Relaxed structures: Cs4SnTeS3

The Te and S atoms of Cs4SnTeS3 were arranged in different patterns on the sites that they share. All patterns used one cell of 18 atoms with 8 of these sites, and the atoms and the lattice relaxed.

Cs4SnTeS3 (Cm), Cm order with 50% unlike pairs, relaxed in PBEsol (GPAW):
{"group": "Cm", "cell": {"a": 10.245, "b": 9.882, "c": 7.117, "beta": 92.87}, "sites": [["Cs", "2a", 0.2086, 0, 0.2123], ["Cs", "2a", 0.2861, 0.5, 0.2144], ["Cs", "4b", 0.4978, 0.2893, 0.7917], ["S", "2a", 0.2026, 0.5, 0.6988], ["S", "4b", 0.0022, 0.2993, 0.2972], ["Sn", "2a", 0.0105, 0.5, 0.4894], ["Te", "2a", 0.2922, 0, 0.7072]]}
